Relaxed structures from a DFT study of the reaction Ru(chd)(CO)3 → Ru(chd)(CO)2* + CO (neutral ligand's displacement; chd = 1,3-cyclohexadiene) on β-Si3N4(0001) with 6.0 NH2 and 6.0 NH per nm²

They can include metastable forms and reference structures, such as a clean host or a free molecule. Learned potentials proposed many of the starting structures, and made any amorphous part.

A slab (C8H53N69O2RuSi45), relaxed in r2SCAN+rVV10 with the first 60 atoms held:
178
Lattice="13.1581 0 0 -6.5791 11.3953 0 0 0 27.5" pbc="T T F"
H 10.907 0.976 6
H 6.859 1.361 6
H 1.971 1.461 6
H 4.328 4.775 6
H 0.28 5.159 6
H 8.55 5.26 6
H -2.251 8.573 6
H 6.859 8.958 6
H 1.971 9.058 6
H 4.546 1.866 6.36
H -0.657 2.727 6.36
H 9.269 3.005 6.359
H -2.033 5.664 6.36
H 5.922 6.525 6.36
H 2.689 6.803 6.359
H 4.546 9.463 6.36
H -0.657 10.323 6.36
H -3.89 10.602 6.359
N 8.772 0 7.197
Si 10.487 0.212 7.197
Si 7.731 1.379 7.197
Si 1.52 2.207 7.197
N -0.203 2.392 7.197
N 4.609 2.426 7.197
N 8.752 2.779 7.197
N 2.193 3.798 7.197
Si 3.908 4.011 7.197
Si 1.152 5.177 7.197
Si 8.099 6.006 7.197
N -1.97 6.225 7.197
N 6.376 6.191 7.197
N 2.173 6.577 7.197
N -4.386 7.597 7.197
Si -2.672 7.809 7.197
Si 7.731 8.975 7.197
Si 1.52 9.804 7.197
N -0.203 9.989 7.197
N 4.609 10.023 7.197
N -4.406 10.375 7.197
N 4.386 0 8.649
N 10.985 1.02 8.649
N 1.97 1.372 8.649
N 6.783 1.406 8.649
Si 5.059 1.591 8.649
Si -1.152 2.42 8.649
Si 9.251 3.586 8.649
N -2.193 3.799 8.649
N 4.406 4.818 8.649
N 0.203 5.205 8.649
N 8.549 5.171 8.649
Si -1.52 5.389 8.649
Si 5.427 6.218 8.649
Si 2.672 7.384 8.649
N 4.386 7.597 8.649
N -2.173 8.617 8.649
N 1.97 8.969 8.649
N 6.782 9.003 8.649
Si 5.059 9.188 8.649
Si -1.152 10.017 8.649
Si -3.908 11.183 8.649
N 8.77 0 10.123
Si 10.49 0.205 10.102
Si 7.738 1.392 10.103
Si 1.506 2.207 10.102
N -0.218 2.391 10.093
N 4.619 2.411 10.097
N 8.759 2.794 10.095
N 2.193 3.798 10.13
Si 3.914 3.996 10.101
Si 1.159 5.187 10.101
Si 8.087 6.006 10.102
N -1.96 6.211 10.094
N 6.361 6.19 10.094
N 2.18 6.591 10.093
N -4.384 7.596 10.128
Si -2.663 7.797 10.103
Si 7.741 8.984 10.101
Si 1.505 9.807 10.096
N -0.22 9.985 10.098
N 4.613 10.01 10.1
N -4.398 10.389 10.095
Si 2.669 7.4 11.549
N 10.976 1.012 11.551
N 1.957 1.377 11.555
N 6.8 1.419 11.558
Si 5.082 1.586 11.56
Si -1.164 2.407 11.554
Si 9.247 3.602 11.557
N -2.192 3.799 11.648
N 4.409 4.8 11.556
N 0.217 5.22 11.555
N 8.53 5.175 11.556
Si -1.504 5.385 11.556
Si 5.417 6.202 11.553
N -2.169 8.597 11.559
N 1.959 8.978 11.551
N 6.798 9.002 11.558
Si 5.079 9.181 11.553
Si -1.163 10 11.563
Si -3.908 11.2 11.555
N 4.388 7.593 11.65
N -2.188 11.394 11.653
N -0.15 2.418 12.93
N 4.576 2.455 12.942
N 8.747 2.737 12.942
N 6.42 6.212 12.938
N -2.014 6.251 12.937
N 2.186 6.511 12.933
N 4.584 10.068 12.927
N -4.408 10.327 12.938
Si 10.49 0.241 13.031
Si 7.724 1.373 13.029
Si 1.543 2.204 13.023
Si 3.902 4.02 13.019
Si 1.142 5.151 13.018
Si 8.117 6 13.024
Si -2.684 7.82 13.025
Si 7.734 8.96 13.016
Si 1.537 9.843 12.996
N -0.154 10.008 12.95
N 8.785 0.012 13.163
N 2.197 3.796 13.183
N 8.766 7.591 13.179
H 4.177 1.822 13.634
H 9.495 2.706 13.634
H -0.501 3.079 13.621
H -2.413 5.617 13.628
H 2.966 6.413 13.585
H 6.042 6.836 13.644
H -3.646 10.274 13.616
H -0.495 10.686 13.633
H 4.791 9.572 13.784
H 1.621 7.953 14.247
N 10.947 1.113 14.429
N 6.742 1.269 14.433
N 2.111 1.383 14.427
N 4.331 4.935 14.429
N 0.149 5.095 14.426
N 8.672 5.181 14.435
N -2.26 8.728 14.417
H 2.976 8.789 14.447
N 1.965 8.9 14.427
N 6.753 8.951 14.461
H 1.848 0.423 14.583
H 11.914 1.358 14.569
H 6.079 1.996 14.646
H 8.364 4.236 14.606
H 5.317 5.09 14.587
H -0.511 5.84 14.591
H -1.295 8.961 14.588
H 6.442 9.858 14.788
H 7.211 8.478 15.23
H 7.189 0.899 15.261
H 10.462 0.927 15.295
H 2.123 1.916 15.284
H 3.884 4.61 15.276
H 0.605 4.8 15.277
H 8.694 5.729 15.283
H -2.749 8.526 15.276
H 2.169 6.513 16.142
H 4.178 7.977 16.301
Ru 1.585 9.316 16.603
C -0.161 10.004 16.609
O -1.215 10.448 16.787
C 2.268 7.24 16.944
C 2.4 10.962 16.878
C 3.405 8.101 17.06
O 9.495 0.55 17.222
H 0.252 6.98 17.743
C 1.188 7.525 17.801
C 3.907 8.47 18.444
H 4.583 9.324 18.365
C 1.408 8.681 18.646
H 4.5 7.642 18.852
H 0.548 9.024 19.214
C 2.731 8.798 19.379
H 2.827 9.813 19.771
H 2.73 8.129 20.249

A slab (C8H53N69O2RuSi45), relaxed in r2SCAN+rVV10 with the first 60 atoms held:
178
Lattice="13.1581 0 0 -6.5791 11.3953 0 0 0 27.5" pbc="T T F"
H 10.907 0.976 6
H 6.859 1.361 6
H 1.971 1.461 6
H 4.328 4.775 6
H 0.28 5.159 6
H 8.55 5.26 6
H -2.251 8.573 6
H 6.859 8.958 6
H 1.971 9.058 6
H 4.546 1.866 6.36
H -0.657 2.727 6.36
H 9.269 3.005 6.359
H -2.033 5.664 6.36
H 5.922 6.525 6.36
H 2.689 6.803 6.359
H 4.546 9.463 6.36
H -0.657 10.323 6.36
H -3.89 10.602 6.359
N 8.772 0 7.197
Si 10.487 0.212 7.197
Si 7.731 1.379 7.197
Si 1.52 2.207 7.197
N -0.203 2.392 7.197
N 4.609 2.426 7.197
N 8.752 2.779 7.197
N 2.193 3.798 7.197
Si 3.908 4.011 7.197
Si 1.152 5.177 7.197
Si 8.099 6.006 7.197
N -1.97 6.225 7.197
N 6.376 6.191 7.197
N 2.173 6.577 7.197
N -4.386 7.597 7.197
Si -2.672 7.809 7.197
Si 7.731 8.975 7.197
Si 1.52 9.804 7.197
N -0.203 9.989 7.197
N 4.609 10.023 7.197
N -4.406 10.375 7.197
N 4.386 0 8.649
N 10.985 1.02 8.649
N 1.97 1.372 8.649
N 6.783 1.406 8.649
Si 5.059 1.591 8.649
Si -1.152 2.42 8.649
Si 9.251 3.586 8.649
N -2.193 3.799 8.649
N 4.406 4.818 8.649
N 0.203 5.205 8.649
N 8.549 5.171 8.649
Si -1.52 5.389 8.649
Si 5.427 6.218 8.649
Si 2.672 7.384 8.649
N 4.386 7.597 8.649
N -2.173 8.617 8.649
N 1.97 8.969 8.649
N 6.782 9.003 8.649
Si 5.059 9.188 8.649
Si -1.152 10.017 8.649
Si -3.908 11.183 8.649
N 8.77 0 10.123
Si 10.489 0.205 10.102
Si 7.738 1.392 10.101
Si 1.506 2.206 10.102
N -0.219 2.391 10.094
N 4.616 2.41 10.094
N 8.758 2.794 10.094
N 2.192 3.798 10.13
Si 3.913 3.996 10.1
Si 1.158 5.186 10.1
Si 8.088 6.007 10.102
N -1.962 6.213 10.094
N 6.362 6.191 10.094
N 2.179 6.59 10.091
N -4.382 7.597 10.13
Si -2.662 7.799 10.105
Si 7.74 8.984 10.103
Si 1.506 9.807 10.096
N -0.219 9.985 10.101
N 4.614 10.01 10.1
N -4.396 10.387 10.095
Si 2.669 7.396 11.548
N 1.963 8.977 11.548
N 10.971 1.016 11.55
N 1.958 1.373 11.554
N 6.796 1.42 11.553
Si 5.077 1.584 11.555
Si -1.166 2.408 11.554
Si 9.246 3.602 11.557
N -2.194 3.801 11.648
N 4.41 4.799 11.554
N 0.211 5.218 11.551
N 8.529 5.175 11.556
Si -1.508 5.386 11.556
Si 5.416 6.202 11.553
N -2.163 8.596 11.565
N 6.8 9.001 11.56
Si 5.08 9.182 11.555
Si -1.153 9.998 11.572
Si -3.906 11.197 11.556
N 4.387 7.593 11.652
N -2.185 11.388 11.658
N -0.156 2.409 12.931
N 4.555 2.449 12.931
N 8.749 2.735 12.941
N -2.022 6.249 12.94
N 6.42 6.211 12.938
N 2.182 6.499 12.925
N 4.585 10.072 12.927
N -4.41 10.328 12.939
Si 10.488 0.244 13.031
Si 7.719 1.375 13.022
Si 1.537 2.2 13.02
Si 3.894 4.02 13.015
Si 1.136 5.143 13.013
Si 8.116 6 13.024
Si -2.684 7.823 13.028
Si 7.732 8.96 13.023
Si 1.555 9.839 13
N -0.143 10.001 12.967
N 8.783 0.017 13.163
N 2.191 3.791 13.179
N 8.768 7.59 13.18
H 4.138 1.817 13.614
H 9.5 2.698 13.63
H -0.499 3.075 13.623
H -2.451 5.613 13.612
H 2.955 6.407 13.587
H 6.035 6.83 13.646
H -3.658 10.286 13.626
H -0.463 10.71 13.632
H 4.841 9.602 13.787
H 1.651 7.962 14.286
H 3.062 8.698 14.255
N 10.932 1.112 14.44
N 6.696 1.294 14.401
N 2.104 1.381 14.43
N 4.329 4.926 14.425
N 0.125 5.072 14.407
N 8.675 5.18 14.433
N -2.262 8.731 14.432
N 2.073 8.885 14.397
H 6.011 2.029 14.491
H -0.581 5.785 14.517
N 6.752 8.95 14.458
H 1.809 0.429 14.586
H 11.898 1.345 14.604
H 8.371 4.232 14.599
H 5.313 5.083 14.588
H -1.301 8.998 14.585
H 6.445 9.838 14.832
H 7.116 8.398 15.222
H 10.43 0.899 15.289
H 7.179 1.139 15.276
H 2.07 1.924 15.281
H 3.871 4.615 15.271
H 0.59 4.869 15.28
H 8.682 5.724 15.284
H -2.729 8.471 15.288
H 2.115 6.378 16.13
H -0.118 7.505 16.066
Ru 2.137 9.244 16.627
C 2.02 11.099 16.709
O 8.582 0.853 16.889
C 1.863 7.053 16.947
C 0.584 7.691 16.873
C 3.987 9.207 16.883
O 5.097 9.15 17.21
C 0.361 8.73 17.8
H -0.542 9.329 17.781
H 3.496 6.478 18.204
C 2.428 6.683 18.305
H 1.966 5.751 18.657
C 1.495 8.991 18.661
C 2.188 7.813 19.32
H 1.422 9.876 19.287
H 3.136 8.153 19.743
H 1.584 7.455 20.162

A slab (C8H53N69O2RuSi45), relaxed in r2SCAN+rVV10 with the first 60 atoms held:
178
Lattice="13.1581 0 0 -6.5791 11.3953 0 0 0 27.5" pbc="T T F"
H 10.907 0.976 6
H 6.859 1.361 6
H 1.971 1.461 6
H 4.328 4.775 6
H 0.28 5.159 6
H 8.55 5.26 6
H -2.251 8.573 6
H 6.859 8.958 6
H 1.971 9.058 6
H 4.546 1.866 6.36
H -0.657 2.727 6.36
H 9.268 3.005 6.359
H -2.033 5.664 6.36
H 5.922 6.525 6.36
H 2.69 6.803 6.359
H 4.546 9.463 6.36
H -0.657 10.323 6.36
H -3.89 10.602 6.359
N 8.772 0 7.197
Si 10.487 0.212 7.197
Si 7.731 1.378 7.197
Si 1.52 2.207 7.197
N -0.203 2.392 7.197
N 4.609 2.426 7.197
N 8.752 2.779 7.197
N 2.193 3.798 7.197
Si 3.908 4.011 7.197
Si 1.152 5.177 7.197
Si 8.099 6.006 7.197
N -1.97 6.225 7.197
N 6.376 6.19 7.197
N 2.173 6.577 7.197
N -4.386 7.597 7.197
Si -2.672 7.809 7.197
Si 7.731 8.975 7.197
Si 1.52 9.804 7.197
N -0.203 9.989 7.197
N 4.609 10.023 7.197
N -4.406 10.375 7.197
N 4.386 0 8.649
N 10.985 1.02 8.649
N 1.97 1.372 8.649
N 6.782 1.406 8.649
Si 5.059 1.591 8.649
Si -1.152 2.42 8.649
Si 9.251 3.586 8.649
N -2.193 3.798 8.649
N 4.406 4.818 8.649
N 0.203 5.205 8.649
N 8.549 5.171 8.649
Si -1.52 5.39 8.649
Si 5.427 6.218 8.649
Si 2.672 7.384 8.649
N 4.386 7.597 8.649
N -2.173 8.617 8.649
N 1.97 8.969 8.649
N 6.782 9.003 8.649
Si 5.059 9.188 8.649
Si -1.152 10.017 8.649
Si -3.908 11.183 8.649
N 8.77 0 10.125
Si 10.49 0.205 10.102
Si 7.739 1.392 10.101
Si 1.505 2.208 10.102
N -0.219 2.391 10.093
N 4.616 2.411 10.094
N 8.759 2.794 10.095
N 2.192 3.799 10.13
Si 3.913 3.996 10.1
Si 1.158 5.189 10.102
Si 8.087 6.007 10.102
N -1.962 6.212 10.094
N 6.361 6.191 10.094
N 2.179 6.594 10.096
N -4.384 7.597 10.129
Si -2.663 7.797 10.104
Si 7.739 8.985 10.102
Si 1.506 9.806 10.1
N -0.219 9.983 10.1
N 4.612 10.009 10.1
N -4.4 10.389 10.095
N 10.976 1.012 11.551
N 1.957 1.377 11.555
N 6.797 1.42 11.552
Si 5.079 1.581 11.553
Si -1.165 2.407 11.554
Si 9.246 3.603 11.557
N -2.193 3.8 11.648
N 4.409 4.799 11.553
N 0.216 5.224 11.555
N 8.529 5.176 11.556
Si -1.505 5.386 11.557
Si 5.416 6.202 11.552
Si 2.667 7.402 11.555
N -2.168 8.595 11.561
N 1.958 8.981 11.562
N 6.796 9.004 11.559
Si 5.076 9.181 11.554
Si -1.16 9.997 11.566
Si -3.908 11.2 11.555
N 4.386 7.592 11.652
N -2.188 11.389 11.65
N -0.15 2.423 12.928
N 4.557 2.446 12.927
N 8.745 2.737 12.941
N 6.422 6.214 12.935
N -2.02 6.25 12.937
N 2.181 6.519 12.942
N 4.574 10.065 12.927
N -4.408 10.328 12.939
Si 10.487 0.242 13.031
Si 7.716 1.375 13.024
Si 1.543 2.209 13.02
Si 3.901 4.016 13.013
Si 1.14 5.156 13.019
Si 8.117 6.001 13.024
Si -2.685 7.821 13.028
Si 7.733 8.961 13.017
Si 1.538 9.843 13.011
N -0.154 10.007 12.957
N 8.781 0.018 13.169
N 2.196 3.802 13.183
N 8.765 7.592 13.182
H 4.156 1.814 13.619
H 9.493 2.707 13.632
H -0.494 3.095 13.613
H -2.421 5.615 13.625
H 2.963 6.423 13.592
H 6.038 6.829 13.646
H -3.647 10.275 13.617
H -0.495 10.693 13.633
H 4.79 9.575 13.785
N 10.963 1.105 14.425
N 6.698 1.286 14.403
N 2.108 1.388 14.427
N 4.363 4.909 14.418
N 0.131 5.084 14.418
N 8.669 5.181 14.436
H 1.575 7.999 14.378
N -2.259 8.728 14.42
H 2.971 8.782 14.482
N 1.966 8.936 14.477
N 6.75 8.959 14.461
H 1.838 0.429 14.578
H 11.923 1.377 14.556
H 6.033 2.027 14.562
H 8.361 4.236 14.609
H 5.351 5.055 14.564
H -0.531 5.832 14.569
H -1.296 8.973 14.589
H 6.444 9.869 14.784
H 7.198 8.481 15.232
H 7.137 0.98 15.258
H 10.446 1.007 15.283
H 2.099 1.923 15.283
H 3.913 4.605 15.271
H 0.601 4.828 15.274
H 8.696 5.73 15.283
H -2.745 8.527 15.281
H 4.253 7.441 15.641
H 2.321 6.211 15.739
Ru 1.645 9.53 16.619
C 2.576 6.585 16.733
C 3.877 7.401 16.669
C -0.185 9.964 16.725
C 2.131 11.33 16.708
O 9.042 1.026 16.934
O -1.286 10.232 16.958
H 4.519 9.471 17.088
H 0.445 6.938 17.194
H 4.672 6.902 17.24
C 3.669 8.802 17.199
C 1.423 7.409 17.262
H 2.716 5.695 17.363
C 2.839 9.024 18.343
C 1.629 8.281 18.376
H 3.052 9.779 19.09
H 0.891 8.448 19.151

A slab (C8H53N69O2RuSi45), relaxed in r2SCAN+rVV10 with the first 60 atoms held:
178
Lattice="13.1581 0 0 -6.5791 11.3953 0 0 0 27.5" pbc="T T F"
H 10.907 0.976 6
H 6.859 1.361 6
H 1.971 1.461 6
H 4.328 4.775 6
H 0.28 5.159 6
H 8.55 5.26 6
H -2.251 8.573 6
H 6.859 8.958 6
H 1.971 9.058 6
H 4.546 1.866 6.36
H -0.657 2.727 6.36
H 9.268 3.005 6.359
H -2.033 5.664 6.36
H 5.922 6.525 6.36
H 2.69 6.803 6.359
H 4.546 9.463 6.36
H -0.657 10.323 6.36
H -3.89 10.602 6.359
N 8.772 0 7.197
Si 10.487 0.212 7.197
Si 7.731 1.378 7.197
Si 1.52 2.207 7.197
N -0.203 2.392 7.197
N 4.609 2.426 7.197
N 8.752 2.779 7.197
N 2.193 3.798 7.197
Si 3.908 4.011 7.197
Si 1.152 5.177 7.197
Si 8.099 6.006 7.197
N -1.97 6.225 7.197
N 6.376 6.19 7.197
N 2.173 6.577 7.197
N -4.386 7.597 7.197
Si -2.672 7.809 7.197
Si 7.731 8.975 7.197
Si 1.52 9.804 7.197
N -0.203 9.989 7.197
N 4.609 10.023 7.197
N -4.406 10.375 7.197
N 4.386 0 8.649
N 10.985 1.02 8.649
N 1.97 1.372 8.649
N 6.782 1.406 8.649
Si 5.059 1.591 8.649
Si -1.152 2.42 8.649
Si 9.251 3.586 8.649
N -2.193 3.798 8.649
N 4.406 4.818 8.649
N 0.203 5.205 8.649
N 8.549 5.171 8.649
Si -1.52 5.39 8.649
Si 5.427 6.218 8.649
Si 2.672 7.384 8.649
N 4.386 7.597 8.649
N -2.173 8.617 8.649
N 1.97 8.969 8.649
N 6.782 9.003 8.649
Si 5.059 9.188 8.649
Si -1.152 10.017 8.649
Si -3.908 11.183 8.649
N 8.769 0 10.123
Si 10.489 0.205 10.102
Si 7.738 1.392 10.101
Si 1.506 2.206 10.103
N -0.219 2.391 10.094
N 4.615 2.41 10.094
N 8.758 2.794 10.094
N 2.192 3.798 10.13
Si 3.913 3.996 10.101
Si 1.157 5.187 10.101
Si 8.088 6.007 10.102
N -1.962 6.213 10.094
N 6.361 6.191 10.095
N 2.179 6.59 10.091
N -4.382 7.597 10.13
Si -2.662 7.799 10.105
Si 7.74 8.984 10.103
Si 1.506 9.807 10.096
N -0.219 9.985 10.101
N 4.614 10.01 10.101
N -4.396 10.387 10.096
Si 2.669 7.396 11.549
N 1.962 8.977 11.549
N 10.971 1.016 11.551
N 1.957 1.373 11.554
N 6.795 1.42 11.553
Si 5.077 1.584 11.555
Si -1.167 2.408 11.554
Si 9.246 3.602 11.557
N -2.194 3.8 11.648
N 4.41 4.799 11.554
N 0.211 5.218 11.552
N 8.529 5.175 11.557
Si -1.508 5.386 11.556
Si 5.416 6.202 11.554
N -2.163 8.596 11.565
N 6.799 9.001 11.56
Si 5.08 9.182 11.556
Si -1.153 9.998 11.572
Si -3.907 11.197 11.556
N 4.387 7.593 11.653
N -2.185 11.388 11.658
N -0.157 2.409 12.932
N 4.553 2.449 12.931
N 8.75 2.735 12.941
N -2.022 6.249 12.941
N 6.42 6.211 12.938
N 2.183 6.499 12.925
N 4.584 10.072 12.928
N -4.41 10.328 12.939
Si 10.488 0.244 13.031
Si 7.718 1.375 13.022
Si 1.537 2.2 13.02
Si 3.893 4.02 13.015
Si 1.136 5.144 13.013
Si 8.116 6 13.024
Si -2.684 7.823 13.029
Si 7.732 8.96 13.024
Si 1.555 9.839 13
N -0.143 10.001 12.968
N 8.782 0.017 13.163
N 2.191 3.791 13.179
N 8.768 7.59 13.181
H 4.136 1.817 13.613
H 9.5 2.698 13.63
H -0.5 3.074 13.624
H -2.451 5.612 13.613
H 2.954 6.408 13.588
H 6.037 6.833 13.645
H -3.658 10.286 13.627
H -0.464 10.709 13.633
H 4.83 9.598 13.788
H 1.637 7.966 14.293
H 3.055 8.686 14.256
N 10.931 1.112 14.441
N 6.695 1.295 14.4
N 2.103 1.381 14.43
N 4.329 4.926 14.425
N 0.126 5.074 14.408
N 8.675 5.18 14.433
N -2.261 8.729 14.433
N 2.069 8.885 14.399
H 6.007 2.03 14.486
H -0.581 5.786 14.517
N 6.751 8.948 14.458
H 1.807 0.429 14.586
H 11.898 1.342 14.606
H 8.37 4.232 14.598
H 5.314 5.085 14.586
H -1.3 8.995 14.588
H 6.437 9.834 14.829
H 7.122 8.402 15.223
H 10.43 0.895 15.29
H 7.175 1.145 15.276
H 2.069 1.924 15.281
H 3.875 4.612 15.272
H 0.592 4.874 15.282
H 8.681 5.723 15.284
H -2.729 8.469 15.289
H 2.148 6.381 16.14
H -0.096 7.485 16.089
Ru 2.145 9.25 16.628
C 2.01 11.104 16.709
O 8.563 0.857 16.893
C 0.611 7.681 16.891
C 3.996 9.239 16.873
C 1.896 7.056 16.956
O 5.109 9.204 17.196
C 0.384 8.721 17.815
H -0.525 9.31 17.802
H 3.547 6.508 18.201
C 2.477 6.697 18.31
H 2.031 5.761 18.67
C 1.522 8.996 18.667
C 2.232 7.828 19.324
H 1.445 9.883 19.291
H 3.178 8.179 19.741
H 1.636 7.465 20.171
